Relaxed structures: Y2SbTe

Films of Y2SbTe with (110) faces were cut to different thicknesses. Each has the bulk's composition, and bare surfaces. Indices refer to the conventional cell of the ordered crystal (P4/mmm). On the cubic axes of the simpler crystal in which Sb and Te aren't told apart, (110) is of the type {100}. The in-plane lattice was held at the bulk's, and all atoms relaxed.

The (110) surface of Y2SbTe (P4/mmm), 9.2 Å film, relaxed in r2SCAN:
12
Lattice="6.1716 0 0 0 6.189 0 0 0 19.102" pbc="T T F"
Te 0 0 6.294
Sb 3.086 3.094 6.313
Y 3.086 0 6.633
Y 0 3.094 6.628
Y 0 0 9.551
Sb 3.086 0 9.551
Te 0 3.094 9.551
Y 3.086 3.094 9.551
Y 3.086 0 12.469
Y 0 3.094 12.474
Te 0 0 12.808
Sb 3.086 3.094 12.789

The (110) surface of Y2SbTe (P4/mmm), 9.2 Å film, relaxed in PBEsol:
12
Lattice="6.0854 0 0 0 6.1018 0 0 0 19.102" pbc="T T F"
Te 0 0 6.343
Sb 3.043 3.051 6.353
Y 3.043 0 6.662
Y 0 3.051 6.663
Y 0 0 9.551
Sb 3.043 0 9.551
Te 0 3.051 9.551
Y 3.043 3.051 9.551
Y 3.043 0 12.44
Y 0 3.051 12.439
Sb 3.043 3.051 12.749
Te 0 0 12.759

The (110) surface of Y2SbTe (P4/mmm), 12.2 Å film, relaxed in r2SCAN:
16
Lattice="6.1716 0 0 0 6.189 0 0 0 22.153" pbc="T T F"
Te 0 0 6.276
Sb 3.086 3.094 6.266
Y 3.086 0 6.677
Y 0 3.094 6.66
Y 0 0 9.474
Y 3.086 3.094 9.467
Sb 3.086 0 9.616
Te 0 3.094 9.614
Te 0 0 12.539
Sb 3.086 3.094 12.537
Y 3.086 0 12.686
Y 0 3.094 12.679
Y 0 0 15.493
Y 3.086 3.094 15.476
Sb 3.086 0 15.887
Te 0 3.094 15.877

The (110) surface of Y2SbTe (P4/mmm), 12.2 Å film, relaxed in PBEsol:
16
Lattice="6.0854 0 0 0 6.1018 0 0 0 22.153" pbc="T T F"
Te 0 0 6.324
Sb 3.043 3.051 6.316
Y 3.043 0 6.735
Y 0 3.051 6.733
Y 0 0 9.478
Y 3.043 3.051 9.475
Sb 3.043 0 9.65
Te 0 3.051 9.655
Te 0 0 12.498
Sb 3.043 3.051 12.503
Y 3.043 0 12.678
Y 0 3.051 12.675
Y 0 0 15.42
Y 3.043 3.051 15.418
Sb 3.043 0 15.837
Te 0 3.051 15.829

The (110) surface of Y2SbTe (P4/mmm), 15.3 Å film, relaxed in r2SCAN:
20
Lattice="6.1716 0 0 0 6.189 0 0 0 25.204" pbc="T T F"
Te 0 0 6.234
Sb 3.086 3.094 6.258
Y 3.086 0 6.62
Y 0 3.094 6.601
Y 0 0 9.435
Y 3.086 3.094 9.474
Sb 3.086 0 9.559
Te 0 3.094 9.562
Te 0 0 12.602
Y 3.086 0 12.602
Y 0 3.094 12.602
Sb 3.086 3.094 12.602
Sb 3.086 0 15.645
Te 0 3.094 15.642
Y 3.086 3.094 15.73
Y 0 0 15.769
Y 3.086 0 18.584
Y 0 3.094 18.603
Sb 3.086 3.094 18.946
Te 0 0 18.97

The (110) surface of Y2SbTe (P4/mmm), 15.3 Å film, relaxed in PBEsol:
20
Lattice="6.0854 0 0 0 6.1018 0 0 0 25.204" pbc="T T F"
Te 0 0 6.314
Sb 3.043 3.051 6.335
Y 3.043 0 6.694
Y 0 3.051 6.686
Y 0 0 9.481
Y 3.043 3.051 9.514
Sb 3.043 0 9.604
Te 0 3.051 9.611
Te 0 0 12.602
Y 3.043 0 12.602
Y 0 3.051 12.602
Sb 3.043 3.051 12.602
Sb 3.043 0 15.6
Te 0 3.051 15.593
Y 0 0 15.723
Y 3.043 3.051 15.69
Y 3.043 0 18.51
Y 0 3.051 18.518
Te 0 0 18.89
Sb 3.043 3.051 18.869

The (110) surface of Y2SbTe (P4/mmm), 18.3 Å film, relaxed in r2SCAN:
24
Lattice="6.1716 0 0 0 6.189 0 0 0 28.255" pbc="T T F"
Te 0 0 6.204
Sb 3.086 3.094 6.228
Y 3.086 0 6.613
Y 0 3.094 6.598
Y 0 0 9.389
Y 3.086 3.094 9.427
Sb 3.086 0 9.559
Te 0 3.094 9.56
Te 0 0 12.551
Y 3.086 0 12.62
Y 0 3.094 12.602
Sb 3.086 3.094 12.55
Y 3.086 3.094 15.635
Y 0 0 15.653
Sb 3.086 0 15.705
Te 0 3.094 15.704
Te 0 0 18.695
Sb 3.086 3.094 18.696
Y 3.086 0 18.828
Y 0 3.094 18.866
Y 3.086 3.094 21.642
Y 0 0 21.657
Sb 3.086 0 22.027
Te 0 3.094 22.051

The (110) surface of Y2SbTe (P4/mmm), 18.3 Å film, relaxed in PBEsol:
24
Lattice="6.0854 0 0 0 6.1018 0 0 0 28.255" pbc="T T F"
Te 0 0 6.299
Sb 3.043 3.051 6.325
Y 3.043 0 6.715
Y 0 3.051 6.712
Y 0 0 9.445
Y 3.043 3.051 9.484
Sb 3.043 0 9.635
Te 0 3.051 9.644
Te 0 0 12.551
Sb 3.043 3.051 12.558
Y 3.043 0 12.654
Y 0 3.051 12.651
Y 0 0 15.604
Y 3.043 3.051 15.601
Sb 3.043 0 15.697
Te 0 3.051 15.704
Te 0 0 18.611
Sb 3.043 3.051 18.62
Y 3.043 0 18.771
Y 0 3.051 18.81
Y 0 0 21.543
Y 3.043 3.051 21.54
Sb 3.043 0 21.93
Te 0 3.051 21.956
